Relaxed point defects in As3In4Te2Rb (P-4m2)

Each is one defect in a periodic cell, named by the atoms that it adds and removes. Nearby atoms may have rearranged, and its site needn't be the most stable one. Unless it was free, the lattice is the bulk crystal's, which may come from another functional.

In in place of one Te atom (As15In21Rb5Te9, charge +1), relaxed in r2SCAN:
50
Lattice="-4.3651 -8.7302 0 -8.7302 4.3651 0 4.3651 0 -16.9591" pbc="T T T"
As -4.452 -4.354 -16.951
As -0.035 0.004 -16.955
In -2.211 -4.309 -15.56
In -6.58 -0.067 -15.53
In -2.226 0.008 -15.463
In 2.171 0.008 -15.493
In -6.618 -4.36 -15.396
As 2.221 -2.246 -14.052
As -2.152 -6.472 -14.04
As -2.214 -2.182 -13.964
As -6.608 -2.158 -13.889
As -2.264 2.157 -13.902
In -4.343 -6.452 -12.58
In 0.042 -2.219 -12.591
In -4.383 -2.234 -12.446
In -0.051 -6.329 -12.343
In -4.42 2.004 -12.336
In -9.695 -4.341 -11.254
Te 0.479 0.029 -10.804
Te -4.555 -4.415 -10.668
Te 0.011 -4.172 -10.61
Te -4.164 -0.139 -10.596
Rb -6.563 -2.136 -8.455
Rb -2.171 -2.22 -8.376
Rb -2.152 2.117 -8.382
Rb -2.224 -6.386 -8.333
Rb -6.527 2.059 -8.291
Te -8.744 -4.355 -6.368
Te -4.397 -4.353 -6.272
Te -4.376 -0.051 -6.26
Te -0.02 -0.015 -6.3
Te -8.74 -0.025 -6.239
In -10.918 -4.374 -4.557
In -6.583 -4.369 -4.532
In -2.211 -4.354 -4.5
In -6.552 -0.016 -4.484
In -2.191 -0.007 -4.509
As -10.935 -2.198 -3.05
As -6.593 -6.548 -3.024
As -6.579 -2.206 -3.009
As -2.192 -2.175 -3.005
As -6.559 2.19 -3.027
In -4.391 -6.565 -1.556
In -8.77 -2.198 -1.529
In -4.382 -2.17 -1.523
In -8.737 2.182 -1.513
In -4.399 2.193 -1.497
As -4.384 -4.377 -0.069
As -8.748 -0.018 -0.035
As -0.012 0.004 -0.021

In in place of one Te atom (As15In21Rb5Te9, charge +3), relaxed in r2SCAN:
50
Lattice="-4.3651 -8.7302 0 -8.7302 4.3651 0 4.3651 0 -16.9591" pbc="T T T"
In -6.489 -0.034 -15.569
In 2.211 -0.003 -15.555
In -6.534 -4.314 -15.507
In -2.17 -4.292 -15.516
In -2.126 -0.027 -15.481
As -2.21 -6.537 -13.973
As -6.433 -2.155 -13.95
As 2.178 -2.191 -13.953
As -2.099 2.209 -14.02
As -2.209 -2.178 -13.907
In 0.076 -6.183 -12.686
In -4.259 1.775 -12.687
In -0.032 -2.299 -12.458
In -4.376 -6.405 -12.43
In -4.33 -2.193 -12.323
In 3.005 -0.01 -11.874
Te 0.304 -0.013 -10.736
Te -4.533 -4.358 -10.559
Te 0.002 -4.415 -10.588
Te -4.212 0.05 -10.567
Rb -6.523 -2.166 -8.28
Rb -2.153 -2.231 -8.293
Rb -6.482 -6.6 -8.216
Rb -2.21 -6.493 -8.205
Rb -6.524 2.08 -8.211
Te -8.715 -4.382 -6.288
Te -4.35 -4.369 -6.21
Te -4.331 -0.057 -6.228
Te 0.02 -0.06 -6.238
Te -8.709 -0.041 -6.216
In -10.883 -4.367 -4.501
In -6.546 -4.361 -4.497
In -2.163 -4.362 -4.47
In -6.516 -0.007 -4.48
In -2.152 -0.012 -4.477
As -6.532 -6.545 -3.004
As -10.884 -2.189 -2.996
As -6.527 -2.19 -2.993
As -2.14 -2.186 -2.98
As -6.505 2.185 -3.003
In -4.347 -6.535 -1.539
In -8.703 -2.18 -1.52
In -4.335 -2.186 -1.536
In -8.678 2.193 -1.525
In -4.336 2.183 -1.517
As -8.716 -4.363 -0.009
As -4.345 -4.36 -0.007
As -13.06 -4.349 -0.02
As -8.658 0.011 -0.018
As -4.346 -0.012 -0.019

In in place of one Te atom (As15In21Rb5Te9, charge -1), relaxed in r2SCAN:
50
Lattice="-4.3651 -8.7302 0 -8.7302 4.3651 0 4.3651 0 -16.9591" pbc="T T T"
As 4.346 0.005 -16.954
In -2.181 -4.369 -15.458
In -6.544 0.03 -15.478
In -2.192 -0.045 -15.509
In -6.55 -4.368 -15.448
In 2.168 -0.003 -15.41
As -6.653 -2.144 -14.008
As -2.261 2.119 -14.034
As -2.169 -6.52 -13.936
As -2.211 -2.19 -13.948
As 2.232 -2.194 -13.93
In -4.435 -6.567 -12.586
In -4.476 -2.154 -12.534
In 0.018 -2.176 -12.489
In -8.752 -2.374 -12.29
In -4.322 2.377 -12.294
Te -4.901 -4.391 -10.789
Te -0.135 -4.297 -10.71
Te -4.318 -0.068 -10.721
Te 0.248 0.049 -10.735
In -8.194 -4.355 -10.352
Rb -2.209 -2.185 -8.601
Rb -6.491 2.12 -8.573
Rb -2.151 -6.479 -8.502
Rb -2.092 1.968 -8.368
Rb -6.493 -1.978 -8.34
Te -8.734 -4.382 -6.328
Te -4.356 -4.376 -6.31
Te 0.046 -0.068 -6.28
Te -8.733 0.021 -6.275
Te -4.344 0.004 -6.234
In -6.558 -4.381 -4.552
In -10.858 -4.386 -4.518
In -2.19 -4.371 -4.519
In -6.553 0.01 -4.493
In -2.131 -0.018 -4.502
As -6.535 -6.55 -3.026
As -10.929 -2.194 -3.033
As -6.553 -2.202 -3.043
As -2.169 -2.199 -3.016
As -6.534 2.184 -2.993
In -4.366 -6.546 -1.497
In -8.743 -2.197 -1.538
In -4.365 -2.19 -1.535
In -8.721 2.191 -1.493
In -4.346 2.172 -1.495
As -8.739 -0.018 -0.052
As -8.735 -4.364 -0.017
As -4.375 -4.353 -0.026
As -4.347 -0.028 -0.024

In in place of one Te atom (As15In21Rb5Te9, charge +2, atomic moments summing to 0.5 μB), relaxed in r2SCAN:
50
Lattice="-4.3651 -8.7302 0 -8.7302 4.3651 0 4.3651 0 -16.9591" pbc="T T T"
As -4.384 -4.359 -16.955
In -2.17 -4.304 -15.531
In -6.522 -0.045 -15.544
In -2.167 -0.01 -15.469
In 2.198 0 -15.515
In -6.56 -4.338 -15.45
As -2.168 -6.504 -14.016
As 2.209 -2.223 -14.01
As -2.173 2.182 -13.96
As -6.508 -2.155 -13.921
As -2.194 -2.18 -13.934
In -4.339 -6.423 -12.517
In 0.029 -6.289 -12.506
In 0.026 -2.272 -12.532
In -4.324 1.935 -12.493
In -4.342 -2.211 -12.391
In -9.862 -4.357 -11.531
Te 0.421 0.005 -10.775
Te -4.536 -4.386 -10.617
Te 0.026 -4.298 -10.595
Te -4.165 -0.046 -10.581
Rb -6.512 -2.147 -8.354
Rb -6.476 -6.606 -8.28
Rb -2.21 -6.445 -8.258
Rb -2.151 -2.232 -8.339
Rb -6.508 2.06 -8.246
Te -8.711 -4.372 -6.326
Te 0.016 -0.039 -6.264
Te -4.359 -4.36 -6.237
Te -4.335 -0.055 -6.239
Te -8.71 -0.034 -6.218
In -10.883 -4.375 -4.526
In -6.549 -4.37 -4.509
In -2.174 -4.362 -4.479
In -6.516 -0.014 -4.478
In -2.154 -0.016 -4.487
As -6.547 -6.551 -3.011
As -10.896 -2.198 -3.019
As -6.536 -2.201 -2.999
As -2.148 -2.185 -2.986
As -6.517 2.185 -3.011
In -4.355 -6.555 -1.541
In -8.72 -2.192 -1.524
In -4.343 -2.178 -1.526
In -8.69 2.185 -1.511
In -4.352 2.188 -1.503
As -13.073 -4.358 -0.013
As -4.349 -4.369 -0.039
As -8.692 -0.01 -0.024
As -4.361 -0.004 -0.004

In in place of one Te atom (As15In21Rb5Te9, charge +4, atomic moments summing to 0.5 μB), relaxed in r2SCAN:
50
Lattice="-4.3651 -8.7302 0 -8.7302 4.3651 0 4.3651 0 -16.9591" pbc="T T T"
As -8.675 -4.341 -16.956
As -4.404 -4.389 -16.937
As -4.32 -0.01 -16.939
In -2.178 -4.305 -15.53
In -6.519 -0.037 -15.517
In 2.21 -0.006 -15.531
In -6.553 -4.355 -15.408
In -2.154 -0.018 -15.441
As -2.174 -6.515 -14.044
As 2.221 -2.206 -14.017
As -6.48 -2.162 -13.926
As -2.187 -2.186 -13.936
As -2.168 2.168 -13.938
In 0.031 -6.291 -12.582
In 0.038 -2.25 -12.56
In -4.323 -6.425 -12.524
In -4.325 1.926 -12.497
In -4.327 -2.207 -12.398
In -9.853 -4.349 -11.553
Te 0.436 0.01 -10.784
Te 0.021 -4.311 -10.67
Te -4.477 -4.383 -10.624
Te -4.23 -0.049 -10.573
Rb -6.722 -2.237 -8.704
Rb -1.974 -2.151 -8.641
Rb -2.118 2.13 -8.536
Rb -2.21 -6.343 -8.324
Rb -6.525 1.992 -8.33
Te -8.696 -4.547 -6.378
Te -0.008 0.142 -6.322
Te -8.717 -0.027 -6.243
Te -4.353 -3.601 -6.071
Te -4.359 -0.766 -6.062
In -10.889 -4.377 -4.576
In -6.706 -4.305 -4.413
In -2.003 -0.077 -4.386
In -2.017 -4.279 -4.333
In -6.687 -0.1 -4.329
As -10.926 -2.203 -3.056
As -6.548 -6.552 -3.045
As -6.49 2.187 -3.049
As -6.615 -2.229 -2.843
As -2.081 -2.161 -2.832
In -4.362 -6.556 -1.533
In -4.348 -2.186 -1.451
In -4.345 2.182 -1.498
In -8.833 -2.2 -1.427
In -8.586 2.185 -1.423
As -4.345 -4.39 -0.022
As -4.364 0.007 0

In in place of one As atom (As14In21Rb5Te10, charge -2), relaxed in r2SCAN:
50
Lattice="-4.3651 -8.7302 0 -8.7302 4.3651 0 4.3651 0 -16.9591" pbc="T T T"
In -6.554 -4.367 -15.458
In -6.523 0.002 -15.452
In -2.178 -4.366 -15.441
In -2.179 -0.077 -15.435
In 2.193 0.074 -15.431
As 2.237 -2.131 -13.993
As -2.238 2.132 -13.999
As -2.265 -6.507 -13.893
In -6.55 -2.185 -13.861
As -2.103 -2.221 -13.894
In -4.471 -6.524 -12.458
In 0.103 -2.197 -12.456
In -4.301 -2.173 -12.351
In -4.363 2.19 -12.42
In -8.792 -2.169 -12.349
Te 0.006 0.005 -10.698
Te -8.799 -4.417 -10.569
Te -4.307 -4.432 -10.572
Te -0.047 -4.277 -10.565
Te -4.272 0.072 -10.565
Rb -6.542 -2.181 -8.618
Rb -2.173 -6.571 -8.517
Rb -6.517 -6.533 -8.494
Rb -2.194 -2.157 -8.51
Rb -6.564 2.159 -8.497
Te -8.72 -4.366 -6.305
Te -4.371 -4.374 -6.302
Te -8.751 -0.022 -6.301
Te -4.376 -0.014 -6.309
Te 0.012 -0.017 -6.308
In -10.896 -4.355 -4.531
In -6.545 -4.367 -4.524
In -2.196 -4.388 -4.524
In -6.561 0.002 -4.54
In -2.181 -0.025 -4.547
As -6.522 -6.573 -3.054
As -10.912 -2.192 -3.009
As -6.565 -2.175 -3.042
As -2.198 -2.202 -3.044
As -6.528 2.189 -3.049
In -8.725 2.18 -1.553
In -4.37 -6.547 -1.485
In -8.724 -2.193 -1.485
In -4.385 -2.177 -1.523
In -4.335 2.166 -1.535
As -8.713 -4.41 -0.039
As -4.369 -4.336 -0.032
As -8.704 0.023 -0.046
As -4.357 -0.003 -0.01
As -0.02 -0.032 -0.047

In in place of one As atom (As14In21Rb5Te10, charge -1, atomic moments summing to 0.6 μB), relaxed in r2SCAN:
50
Lattice="-4.3651 -8.7302 0 -8.7302 4.3651 0 4.3651 0 -16.9591" pbc="T T T"
In -6.542 -4.379 -15.486
In -2.183 -4.362 -15.471
In -2.19 -0.063 -15.453
In -6.558 0.02 -15.477
In 2.196 0.062 -15.456
As 2.213 -2.129 -13.992
As -2.205 2.136 -13.998
As -2.211 -6.509 -13.917
In -6.539 -2.184 -13.9
As -2.156 -2.216 -13.911
In -4.426 -6.535 -12.457
In 0.064 -2.176 -12.463
In -4.358 2.188 -12.456
In -4.305 -2.19 -12.301
In -8.794 -2.148 -12.311
Te 0.013 0.009 -10.688
Te -8.781 -4.407 -10.607
Te -4.299 -4.438 -10.57
Te -0.027 -4.275 -10.579
Te -4.266 0.073 -10.592
Rb -6.538 -2.182 -8.554
Rb -2.177 -6.573 -8.456
Rb -2.183 -2.16 -8.451
Rb -6.548 2.155 -8.452
Rb -6.522 -6.532 -8.445
Te -8.722 -4.37 -6.297
Te -4.373 -4.378 -6.295
Te -8.753 -0.026 -6.298
Te -4.374 -0.018 -6.302
Te 0.012 -0.017 -6.301
In -10.9 -4.357 -4.527
In -6.547 -4.367 -4.52
In -2.197 -4.39 -4.522
In -6.563 0 -4.541
In -2.18 -0.024 -4.545
As -6.527 -6.574 -3.053
As -10.913 -2.193 -3.007
As -6.569 -2.173 -3.042
As -2.197 -2.202 -3.047
As -6.534 2.183 -3.049
In -8.729 2.176 -1.562
In -4.373 -6.552 -1.497
In -8.726 -2.189 -1.492
In -4.384 -2.167 -1.541
In -4.342 2.157 -1.548
As -8.714 -4.415 -0.055
As -4.382 -4.328 -0.054
As -0.015 -0.037 -0.05
As -8.72 0.023 -0.04
As -4.363 -0.003 -0.011

Te in place of one As atom (As29In40Rb10Te21, charge +1), relaxed in r2SCAN:
100
Lattice="13.0953 4.3651 0 4.3651 -13.0953 0 4.3651 -4.3651 -16.9591" pbc="T T T"
In 10.912 -12.902 -15.594
In 6.551 -4.552 -15.595
In 15.288 -13.069 -15.471
In 19.635 -13.119 -15.471
In 6.547 -8.753 -15.479
In 10.916 -8.702 -15.477
In 15.278 -8.717 -15.474
In 19.629 -8.71 -15.471
In 10.929 -4.381 -15.472
In 15.282 -4.376 -15.478
As 6.535 -10.915 -13.954
As 15.262 -10.899 -13.967
As 19.578 -10.915 -13.992
As 10.932 -6.54 -13.952
As 15.282 -6.545 -13.959
As 10.983 -2.177 -13.991
As 15.3 -2.195 -13.969
Te 10.916 -15.276 -13.936
As 10.904 -10.866 -13.937
As 6.562 -6.589 -13.939
In 8.705 -10.898 -12.451
In 13.101 -10.895 -12.451
In 4.365 -6.565 -12.452
In 8.76 -6.56 -12.451
In 17.417 -10.911 -12.441
In 13.112 -6.548 -12.442
In 17.452 -6.549 -12.442
In 13.145 -2.186 -12.441
In 8.486 -15.28 -12.316
In 8.978 -2.18 -12.316
Te 8.725 -13.071 -10.663
Te 13.079 -13.069 -10.664
Te 8.724 -8.731 -10.679
Te 13.082 -8.733 -10.68
Te 17.462 -8.735 -10.684
Te 4.362 -4.396 -10.664
Te 8.718 -4.39 -10.665
Te 13.079 -4.366 -10.684
Te 17.459 -4.366 -10.682
Te 13.089 -0.003 -10.69
Rb 6.534 -10.904 -8.461
Rb 10.91 -10.894 -8.456
Rb 15.282 -10.896 -8.462
Rb 6.547 -6.564 -8.457
Rb 10.931 -6.555 -8.464
Rb 15.279 -6.544 -8.48
Rb 6.546 -2.177 -8.47
Rb 15.276 -2.194 -8.465
Rb 10.926 -2.183 -8.447
Rb 15.266 2.188 -8.446
Te 8.737 -13.073 -6.299
Te 4.366 -8.712 -6.291
Te 8.738 -8.716 -6.293
Te 13.101 -8.72 -6.289
Te 17.464 -8.703 -6.289
Te 4.368 -4.353 -6.301
Te 8.734 -4.357 -6.309
Te 13.102 -4.361 -6.287
Te 8.731 0.016 -6.306
Te 13.098 0.018 -6.291
In 6.556 -13.101 -4.539
In 6.552 -8.723 -4.54
In 10.916 -8.732 -4.533
In 15.28 -8.732 -4.533
In 6.553 -4.366 -4.547
In 10.91 -4.36 -4.542
In 15.283 -4.368 -4.533
In 6.554 0 -4.541
In 10.909 -0.005 -4.542
In 15.284 -0.001 -4.541
As 6.547 -10.912 -3.046
As 10.914 -10.915 -3.031
As 6.548 -6.544 -3.033
As 10.921 -6.543 -3.041
As 15.279 -6.55 -3.031
As 2.185 -2.186 -3.032
As 6.556 -2.186 -3.042
As 10.912 -2.182 -3.035
As 15.27 -2.181 -3.039
As 10.908 2.177 -3.04
In 4.373 -10.913 -1.548
In 8.723 -10.91 -1.548
In 4.357 -6.532 -1.547
In 8.741 -6.528 -1.547
In 13.096 -6.544 -1.531
In 4.378 -2.198 -1.547
In 8.732 -2.184 -1.533
In 13.092 -2.183 -1.533
In 8.733 2.18 -1.531
In 13.089 2.165 -1.547
As 4.336 -8.725 -0.041
As 8.755 -8.722 -0.043
As 13.096 -8.729 -0.026
As 17.435 -8.734 -0.043
As 4.367 -4.364 -0.018
As 8.732 -4.361 -0.02
As 13.091 -4.363 -0.024
As 4.395 -0.002 -0.043
As 8.736 0 -0.025
As 13.097 -0.002 -0.023

One Rb vacancy (As30In40Rb9Te20, charge -1), relaxed in r2SCAN:
99
Lattice="13.0953 4.3651 0 4.3651 -13.0953 0 4.3651 -4.3651 -16.9591" pbc="T T T"
As 8.734 -13.095 -16.956
As 17.461 -13.103 -16.952
As 17.466 -8.735 -16.956
As 4.366 -4.368 -16.953
In 6.547 -8.728 -15.453
In 10.916 -8.736 -15.455
In 15.281 -8.732 -15.454
In 15.275 -4.37 -15.456
In 10.916 -13.096 -15.444
In 15.275 -13.101 -15.446
In 19.645 -13.095 -15.443
In 19.648 -8.74 -15.443
In 6.551 -4.367 -15.443
In 10.911 -4.362 -15.45
As 6.549 -10.913 -13.953
As 10.916 -6.551 -13.955
As 10.918 -15.28 -13.943
As 10.917 -10.91 -13.944
As 15.284 -10.912 -13.949
As 19.665 -10.918 -13.927
As 6.551 -6.553 -13.942
As 15.279 -6.551 -13.945
As 10.897 -2.184 -13.933
As 15.275 -2.191 -13.949
In 8.759 -15.285 -12.401
In 8.727 -10.926 -12.432
In 13.104 -10.93 -12.432
In 17.467 -10.92 -12.44
In 13.091 -6.554 -12.437
In 4.36 -6.538 -12.433
In 8.74 -6.541 -12.431
In 17.468 -6.548 -12.437
In 8.712 -2.184 -12.401
In 13.091 -2.182 -12.441
Te 8.761 -13.088 -10.68
Te 13.052 -13.086 -10.675
Te 8.72 -8.736 -10.67
Te 13.076 -8.735 -10.668
Te 17.46 -8.738 -10.673
Te 4.399 -4.387 -10.674
Te 8.68 -4.382 -10.679
Te 13.077 -4.367 -10.672
Te 17.461 -4.371 -10.669
Te 13.086 -0.006 -10.667
Rb 10.91 -11.042 -8.466
Rb 6.563 -10.917 -8.486
Rb 15.278 -10.934 -8.473
Rb 10.898 -6.553 -8.486
Rb 15.278 -6.547 -8.48
Rb 6.554 -6.426 -8.464
Rb 2.308 -2.185 -8.495
Rb 10.791 -2.183 -8.495
Rb 15.275 -2.17 -8.477
Te 8.717 -13.127 -6.279
Te 4.374 -8.716 -6.286
Te 8.736 -8.722 -6.292
Te 13.093 -8.728 -6.288
Te 17.464 -8.726 -6.286
Te 4.356 -4.316 -6.278
Te 8.748 -4.316 -6.279
Te 13.102 -4.343 -6.285
Te 8.745 -0.029 -6.277
Te 13.1 0.011 -6.286
In 6.551 -4.349 -4.556
In 6.547 -0.028 -4.554
In 6.563 -13.092 -4.522
In 6.557 -8.731 -4.518
In 10.911 -8.743 -4.517
In 15.279 -8.74 -4.524
In 10.902 -4.38 -4.523
In 15.283 -4.367 -4.519
In 10.905 0.001 -4.527
In 15.291 -0.012 -4.525
As 6.543 -10.912 -3.005
As 10.911 -10.937 -3.026
As 10.919 -6.561 -3.008
As 15.278 -6.555 -3.012
As 6.551 -6.537 -3.029
As 2.177 -2.187 -3.016
As 6.546 -2.189 -3.016
As 10.918 -2.189 -3.018
As 15.281 -2.19 -3.005
As 10.911 2.18 -3.007
In 4.363 -10.915 -1.5
In 8.734 -10.918 -1.511
In 4.376 -6.55 -1.51
In 8.73 -6.553 -1.513
In 13.097 -6.557 -1.5
In 4.363 -2.185 -1.514
In 8.732 -2.189 -1.517
In 13.094 -2.189 -1.508
In 8.724 2.177 -1.51
In 13.097 2.183 -1.507
As 8.73 -8.733 -0.002
As 4.366 -4.366 -0.002
As 8.733 -4.368 -0.005
As 4.363 -0.003 -0.001
As 8.727 -0.006 -0.003
As 13.094 -0.003 -0.003
